Relaxed structures from a DFT study of TiF4 adsorbed on Al-terminated γ-TiAl(110)

They can include metastable forms and reference structures, such as a clean host or a free molecule. Learned potentials proposed many of the starting structures, and made any amorphous part.

A slab (Al48F4Ti37), relaxed in rev-vdW-DF2 with the first 48 atoms held:
89
Lattice="12.1905 0 0 -4.0635 11.2331 0 0 0 25" pbc="T T F"
Al 0 1.404 6
Al 4.064 1.404 6
Al 8.127 1.404 6
Al 0 4.212 6
Al 4.064 4.212 6
Al 8.127 4.212 6
Al 0 7.021 6
Al 4.064 7.021 6
Al 8.127 7.021 6
Al 0 9.829 6
Al 4.064 9.829 6
Al 8.127 9.829 6
Ti 2.032 0 7.404
Ti 6.095 0 7.404
Ti 10.159 0 7.404
Ti 2.032 2.808 7.404
Ti 6.095 2.808 7.404
Ti 10.159 2.808 7.404
Ti -2.032 5.617 7.404
Ti 2.032 5.617 7.404
Ti 6.095 5.617 7.404
Ti -2.032 8.425 7.404
Ti 2.032 8.425 7.404
Ti 6.095 8.425 7.404
Al 0 1.404 8.808
Al 4.064 1.404 8.808
Al 8.127 1.404 8.808
Al 0 4.212 8.808
Al 4.064 4.212 8.808
Al 8.127 4.212 8.808
Al 0 7.021 8.808
Al 4.064 7.021 8.808
Al 8.127 7.021 8.808
Al 0 9.829 8.808
Al 4.064 9.829 8.808
Al 8.127 9.829 8.808
Ti 2.032 0 10.212
Ti 6.095 0 10.212
Ti 10.159 0 10.212
Ti 2.032 2.808 10.212
Ti 6.095 2.808 10.212
Ti 10.159 2.808 10.212
Ti -2.032 5.617 10.212
Ti 2.032 5.617 10.212
Ti 6.095 5.617 10.212
Ti -2.032 8.425 10.212
Ti 2.032 8.425 10.212
Ti 6.095 8.425 10.212
Al -0.002 1.406 11.623
Al 4.066 1.42 11.64
Al 8.126 1.398 11.625
Al -0.006 4.219 11.638
Al 4.064 4.21 11.648
Al 8.132 4.218 11.637
Al -0.005 7.015 11.637
Al 4.063 7.024 11.648
Al 8.132 7.014 11.638
Al 0.001 9.835 11.625
Al 4.061 9.813 11.64
Al 8.129 9.827 11.623
Ti 2.036 0.014 13.02
Ti 6.095 0 13.035
Ti 10.153 2.812 13.017
Ti -2.027 8.421 13.016
Ti 6.091 11.219 13.021
Ti 1.986 2.827 13.076
Ti 6.146 2.821 13.077
Ti -2.032 5.617 13.132
Ti 2.036 5.618 13.066
Ti 6.091 5.616 13.066
Ti 1.98 8.412 13.077
Ti 6.142 8.406 13.076
Al -0.015 1.383 14.338
Al 4.064 1.426 14.347
Al 8.14 1.368 14.346
Al 4.063 9.807 14.348
Al -0.014 9.864 14.346
Al 8.143 9.85 14.338
Al 4.065 4.208 14.382
Al 4.063 7.025 14.382
Al 0.028 4.17 14.495
Al 8.097 4.17 14.496
Al 0.031 7.063 14.496
Al 8.098 7.063 14.495
Ti -2.032 5.617 15.796
F -0.598 4.301 16.244
F 8.725 4.299 16.244
F -0.597 6.935 16.243
F 8.723 6.934 16.244

A slab (Al48F4Ti37), relaxed in rev-vdW-DF2 with the first 48 atoms held:
89
Lattice="12.1905 0 0 -4.0635 11.2331 0 0 0 25" pbc="T T F"
Al 0 1.404 6
Al 4.064 1.404 6
Al 8.127 1.404 6
Al 0 4.212 6
Al 4.064 4.212 6
Al 8.127 4.212 6
Al 0 7.021 6
Al 4.064 7.021 6
Al 8.127 7.021 6
Al 0 9.829 6
Al 4.064 9.829 6
Al 8.127 9.829 6
Ti 2.032 0 7.404
Ti 6.095 0 7.404
Ti 10.159 0 7.404
Ti 2.032 2.808 7.404
Ti 6.095 2.808 7.404
Ti 10.159 2.808 7.404
Ti -2.032 5.617 7.404
Ti 2.032 5.617 7.404
Ti 6.095 5.617 7.404
Ti -2.032 8.425 7.404
Ti 2.032 8.425 7.404
Ti 6.095 8.425 7.404
Al 0 1.404 8.808
Al 4.064 1.404 8.808
Al 8.127 1.404 8.808
Al 0 4.212 8.808
Al 4.064 4.212 8.808
Al 8.127 4.212 8.808
Al 0 7.021 8.808
Al 4.064 7.021 8.808
Al 8.127 7.021 8.808
Al 0 9.829 8.808
Al 4.064 9.829 8.808
Al 8.127 9.829 8.808
Ti 2.032 0 10.212
Ti 6.095 0 10.212
Ti 10.159 0 10.212
Ti 2.032 2.808 10.212
Ti 6.095 2.808 10.212
Ti 10.159 2.808 10.212
Ti -2.032 5.617 10.212
Ti 2.032 5.617 10.212
Ti 6.095 5.617 10.212
Ti -2.032 8.425 10.212
Ti 2.032 8.425 10.212
Ti 6.095 8.425 10.212
Al 0.007 1.417 11.641
Al 4.06 1.417 11.637
Al 8.123 1.388 11.62
Al 8.127 4.213 11.616
Al 0.003 7.008 11.637
Al 4.058 7.008 11.641
Al 8.131 7.035 11.62
Al 0 9.829 11.634
Al 4.058 9.814 11.633
Al 8.133 9.843 11.632
Al 0 4.21 11.659
Al 4.063 4.214 11.659
Ti 2.045 0.041 13.049
Ti 6.138 2.801 13.024
Ti 10.109 2.796 13.029
Ti 6.142 5.628 13.031
Ti 10.118 5.622 13.026
Ti -2.033 8.441 13.03
Ti 2.018 8.383 13.05
Ti 6.111 8.429 13.037
Ti 2.032 11.215 13.031
Ti 6.081 11.228 13.037
Ti 2.04 2.87 13.176
Ti 2.024 5.557 13.17
Al -0.029 1.405 14.35
Al 4.102 1.404 14.355
Al 8.117 1.385 14.363
Al 8.127 4.212 14.382
Al -0.039 7.019 14.355
Al 4.094 7.019 14.351
Al 8.137 7.037 14.363
Al 0 9.828 14.363
Al 4.055 9.808 14.358
Al 8.136 9.849 14.359
Al -0.219 4.208 14.517
Al 4.283 4.213 14.517
Ti 2.031 4.175 16.195
F 0.005 4.191 16.319
F 4.058 4.197 16.319
F 2.033 2.603 17.041
F 2.03 5.764 17.008
